Relaxed structures: In(101) on AlF3(10−10) (rhombohedral trifluoride structure)

The metal film is strained to fit the substrate, and the learned potential PET-MAD placed it. DFT then relaxed the substrate's upper half and the film's two nearest planes, with the rest of the film rigid.

The strained film alone (48 In atoms), relaxed in r2SCAN+rVV10:
48
Lattice="-3.4455 8.9636 0 -11.6597 -4.4818 0 0 0 30.9572" pbc="T T F"
In -10.133 -2.883 17.584
In -4.297 -0.548 17.605
In -11.237 0.133 17.605
In -5.483 2.433 17.578
In -8.947 2.748 17.623
In -12.451 3.097 17.619
In -3.097 5.066 17.64
In -6.644 5.411 17.617
In -10.07 5.758 17.628
In -4.303 8.042 17.615
In -7.729 -0.214 17.671
In -1.93 2.106 17.666
In -8.33 -2.128 20.169
In -11.777 -1.759 20.185
In -2.513 0.149 20.181
In -5.964 0.522 20.188
In -9.484 0.866 20.188
In -12.95 1.216 20.19
In -3.672 3.138 20.171
In -7.147 3.486 20.172
In -10.633 3.854 20.169
In -14.12 4.208 20.171
In -4.812 6.126 20.172
In -8.288 6.485 20.186
In -6.599 -1.451 22.66
In -10.088 -1.077 22.66
In -0.769 0.79 22.66
In -4.258 1.164 22.66
In -7.748 1.537 22.66
In -11.237 1.91 22.66
In -1.918 3.778 22.66
In -5.407 4.151 22.66
In -8.896 4.525 22.66
In -12.385 4.898 22.66
In -3.066 6.766 22.66
In -6.555 7.139 22.66
In -10.674 -3.017 25.359
In -4.845 -0.776 25.359
In -8.334 -0.403 25.359
In -11.823 -0.029 25.359
In -2.504 1.838 25.359
In -5.993 2.211 25.359
In -9.482 2.585 25.359
In -12.971 2.958 25.359
In -3.652 4.826 25.359
In -7.142 5.199 25.359
In -10.631 5.573 25.359
In -4.801 7.814 25.359

The substrate's slab alone (24 Al and 72 F atoms), relaxed in r2SCAN+rVV10:
96
Lattice="-3.4455 8.9636 0 -11.6597 -4.4818 0 0 0 30.9572" pbc="T T F"
F -9.545 -3.097 5.5
F -11.268 1.385 5.5
F -5.054 2.615 5.503
F -6.777 7.097 5.503
F -7.877 0.176 6.797
F -1.625 1.316 6.797
F -9.6 4.658 6.797
F -3.348 5.798 6.797
Al -4.026 -1.445 6.904
F -11.884 -1.04 6.922
F -5.413 -0.468 6.921
Al -11.508 0.614 6.903
Al -5.748 3.037 6.904
F -13.607 3.442 6.922
F -7.136 4.014 6.921
Al -13.231 5.096 6.903
F -10.993 -3.19 7.902
F -12.716 1.292 7.902
F -6.192 1.727 7.905
F -7.915 6.209 7.905
F -3.051 -0.632 8.058
Al -6.809 -0.006 8.078
F -10.241 0.665 8.059
Al -0.953 2.166 8.077
F -4.774 3.85 8.058
Al -8.532 4.475 8.078
F -11.964 5.147 8.059
Al -2.676 6.647 8.077
F -7.124 -1.751 8.369
F -8.847 2.731 8.369
F -2.355 3.251 8.37
F -4.078 7.732 8.37
F -8.015 0.495 9.309
F -1.512 0.986 9.309
F -9.738 4.977 9.309
F -3.235 5.468 9.309
Al -7.773 -2.988 9.477
F -11.724 -1.414 9.477
Al -1.943 -0.747 9.477
F -5.545 -0.08 9.477
Al -9.496 1.494 9.477
F -13.446 3.068 9.477
Al -3.666 3.735 9.477
F -7.268 4.402 9.477
F -9.263 -2.014 9.749
F -4.12 2.014 9.749
F -10.985 2.468 9.749
F -5.843 6.496 9.749
F -3.298 -0.234 10.573
F -10.159 0.207 10.574
F -5.021 4.248 10.573
F -11.882 4.689 10.574
Al -10.625 -1.525 10.839
Al -4.804 0.74 10.839
Al -12.348 2.957 10.839
Al -6.527 5.221 10.839
F -7.009 -2.167 10.92
F -8.732 2.314 10.92
F -2.55 3.638 10.921
F -4.273 8.12 10.921
F -11.041 -3.253 11.027
F -12.764 1.229 11.027
F -6.271 1.743 11.029
F -7.993 6.225 11.029
F -11.916 -1.035 11.966
F -5.435 -0.489 11.967
F -13.639 3.447 11.966
F -7.158 3.993 11.967
Al -11.584 -4.423 12.291
F -9.495 -1.622 12.252
Al -13.307 0.058 12.291
F -4.03 1.568 12.253
Al -7.46 2.249 12.291
F -11.218 2.86 12.252
F -5.753 6.049 12.253
Al -9.182 6.731 12.291
F -8.068 0.512 12.48
F -1.541 0.941 12.48
F -9.791 4.994 12.48
F -3.264 5.423 12.48
F -7.135 -1.77 13.449
Al -8.546 -0.824 13.435
Al -2.79 1.614 13.435
F -8.858 2.711 13.449
F -2.378 3.264 13.448
Al -10.269 3.657 13.435
Al -4.513 6.096 13.434
F -4.101 7.745 13.448
F -10.879 -3.575 13.551
F -12.602 0.906 13.551
F -6.369 2.093 13.553
F -8.091 6.575 13.553
F -9.278 -0.429 14.821
F -3.067 0.842 14.828
F -11.001 4.053 14.821
F -4.79 5.324 14.828

The strained film alone (48 In atoms), relaxed in r2SCAN+rVV10:
48
Lattice="-3.4455 8.9636 0 -11.6597 -4.4818 0 0 0 30.9572" pbc="T T F"
In -10.036 -2.767 16.925
In -4.206 -0.526 16.925
In -7.695 -0.152 16.925
In -11.184 0.221 16.925
In -1.865 2.089 16.925
In -5.355 2.462 16.925
In -8.844 2.836 16.925
In -12.333 3.209 16.925
In -3.014 5.077 16.925
In -6.503 5.45 16.925
In -9.992 5.824 16.925
In -4.162 8.065 16.925
In -8.258 -2.08 19.495
In -11.748 -1.707 19.495
In -2.429 0.161 19.495
In -5.918 0.534 19.495
In -9.407 0.907 19.495
In -12.896 1.281 19.495
In -3.577 3.148 19.495
In -7.066 3.522 19.495
In -10.555 3.895 19.495
In -14.045 4.269 19.495
In -4.726 6.136 19.495
In -8.215 6.51 19.495
In -6.525 -1.411 21.962
In -10.014 -1.037 21.962
In -0.695 0.83 21.962
In -4.184 1.203 21.962
In -7.673 1.577 21.962
In -11.162 1.95 21.962
In -1.843 3.818 21.962
In -5.332 4.191 21.962
In -8.822 4.565 21.962
In -12.311 4.938 21.962
In -2.992 6.806 21.962
In -6.481 7.179 21.962
In -10.6 -2.977 24.662
In -4.77 -0.737 24.662
In -8.259 -0.363 24.662
In -11.749 0.01 24.662
In -2.429 1.878 24.662
In -5.919 2.251 24.662
In -9.408 2.625 24.662
In -12.897 2.998 24.662
In -3.578 4.866 24.662
In -7.067 5.239 24.662
In -10.556 5.613 24.662
In -4.726 7.854 24.662
